Relaxed structures: P6/mmm YCu5(0001) on P6/mmm YCo5(0001)

1 cell of YCu5(0001) on 1 of YCo5(0001), with [2-1-10] along [11-20]; the film is strained by −1.5% and −1.5% in the plane and +1.3% along its normal. The learned potential PET-MAD placed the film on the substrate, for up to three pairs of terminations. DFT then relaxed up to 6 Å on each side of the interface, with the rest of the substrate held and the rest of the film rigid, and the same atoms of each slab alone.

The interface (15 Co, 15 Cu and 6 Y atoms), relaxed in r2SCAN+rVV10:
36
Lattice="4.9212 0 0 -2.4606 4.2618 0 0 0 35.84" pbc="T T F"
Y 0 0 7.085
Co 2.461 1.421 7.085
Co 0 2.841 7.085
Co 2.461 0 9.029
Co -1.23 2.131 9.029
Co 1.23 2.131 9.029
Y 0 0 10.973
Co 2.461 1.421 10.973
Co 0 2.841 10.973
Co -1.229 2.13 12.923
Co 1.231 2.13 12.888
Co 0.001 4.261 12.892
Co 2.38 1.37 14.827
Co 0.083 2.889 14.827
Y -2.459 4.26 14.873
Co -1.225 2.128 16.784
Co 1.235 2.129 16.794
Co 0.005 4.26 16.797
Y -2.454 4.259 18.6
Cu 2.463 1.417 18.83
Cu 0.009 2.839 18.83
Cu -1.224 2.128 20.828
Cu 1.237 2.128 20.83
Cu 0.007 4.259 20.827
Y -2.454 4.258 22.783
Cu 2.467 1.417 22.851
Cu 0.008 2.838 22.851
Cu -1.224 2.127 24.866
Cu 1.238 2.128 24.866
Cu 0.006 4.258 24.866
Cu 2.467 1.42 26.869
Cu 0.01 2.84 26.872
Y -2.452 4.26 26.953
Cu -1.225 2.127 28.842
Cu 1.236 2.129 28.845
Cu 0.005 4.26 28.843

The strained slab of P6/mmm YCu5(0001) alone (15 Cu and 3 Y atoms), relaxed in r2SCAN+rVV10:
18
Lattice="4.9212 0 0 -2.4606 4.2618 0 0 0 24" pbc="T T F"
Cu 2.477 1.413 6.984
Cu -0.011 2.849 6.984
Y 0.003 0 7.085
Cu 2.463 0 9.006
Cu -1.228 2.131 9.006
Cu 1.233 2.131 9
Y 0.003 0 11
Cu 2.46 1.422 11.03
Cu 0.006 2.839 11.03
Cu -1.228 2.131 13.045
Cu 1.234 2.131 13.045
Cu 0.002 4.261 13.045
Cu 2.463 1.423 15.048
Y 0.004 0.001 15.132
Cu 0.006 2.843 15.05
Cu 2.461 0.002 17.021
Cu -1.229 2.13 17.021
Cu 1.231 2.132 17.023

The interface (15 Co, 15 Cu and 6 Y atoms), relaxed in r2SCAN+rVV10:
36
Lattice="4.9212 0 0 -2.4606 4.2618 0 0 0 35.84" pbc="T T F"
Co 2.461 0 7.027
Co -1.23 2.131 7.027
Co 1.23 2.131 7.027
Y 0 0 8.971
Co 2.461 1.421 8.971
Co 0 2.841 8.971
Co 2.461 0 10.915
Co -1.23 2.131 10.915
Co 1.23 2.131 10.915
Y 0 0 12.868
Co 2.459 1.429 12.857
Co 0.001 2.833 12.857
Co 2.46 0 14.806
Co -1.231 2.131 14.81
Co 1.23 2.131 14.811
Y 0 0 16.724
Co 2.473 1.43 16.71
Co -0.012 2.832 16.71
Cu 2.461 0 18.74
Cu -1.23 2.131 18.748
Cu 1.23 2.131 18.745
Y 0.001 0 20.677
Cu 2.463 1.418 20.777
Cu -0.001 2.844 20.778
Cu 2.461 0 22.785
Cu -1.229 2.131 22.784
Cu 1.231 2.131 22.782
Y 0.001 0 24.791
Cu 2.463 1.42 24.808
Cu 0 2.842 24.807
Cu 2.462 0 26.833
Cu -1.228 2.132 26.834
Cu 1.232 2.133 26.832
Y 4.918 0.002 28.697
Cu 2.458 1.422 28.868
Cu 0 2.844 28.869

The strained slab of P6/mmm YCu5(0001) alone (15 Cu and 3 Y atoms), relaxed in r2SCAN+rVV10:
18
Lattice="4.9212 0 0 -2.4606 4.2618 0 0 0 24" pbc="T T F"
Cu -1.228 2.127 6.979
Cu 1.232 2.128 6.978
Cu 0.002 4.261 6.98
Y -2.458 4.259 8.855
Cu 2.463 1.42 8.953
Cu 0.003 2.84 8.952
Cu -1.228 2.131 10.953
Cu 1.233 2.13 10.954
Cu 0.002 4.26 10.952
Y 0.003 0 12.944
Cu 2.465 1.421 12.96
Cu 0.003 2.842 12.96
Cu 2.464 0.001 14.985
Cu -1.226 2.132 14.986
Cu 1.234 2.134 14.985
Y -0.001 0.003 16.85
Cu 2.461 1.423 17.02
Cu 0.003 2.844 17.021

The interface (15 Co, 15 Cu and 6 Y atoms), relaxed in r2SCAN+rVV10:
36
Lattice="4.9212 0 0 -2.4606 4.2618 0 0 0 35.84" pbc="T T F"
Y 0 0 7.069
Co 2.461 1.421 7.069
Co 0 2.841 7.069
Co 2.461 0 9.013
Co -1.23 2.131 9.013
Co 1.23 2.131 9.013
Y 0 0 10.957
Co 2.461 1.421 10.957
Co 0 2.841 10.957
Co 2.463 0.001 12.902
Co 1.23 2.132 12.884
Co 3.688 2.129 12.886
Co 2.439 1.44 14.825
Co 0.009 2.817 14.826
Y 0.008 0.004 14.898
Co 3.681 2.127 16.733
Co 1.251 2.201 16.784
Co 0.045 4.251 16.758
Cu -0.085 1.309 18.684
Cu -1.327 3.488 18.699
Cu 2.389 1.354 18.76
Y 1.115 3.453 20.497
Cu 1.112 0.615 20.739
Cu 3.597 2.042 20.744
Cu -0.103 1.332 22.736
Cu 2.357 1.331 22.73
Cu -1.331 3.462 22.732
Cu 3.586 2.043 24.75
Y 1.126 3.463 24.734
Cu 1.127 0.622 24.75
Cu -0.103 1.335 26.775
Cu 2.357 1.333 26.776
Cu -1.334 3.464 26.775
Y 1.122 3.466 28.64
Cu 1.123 0.624 28.811
Cu 3.586 2.045 28.812
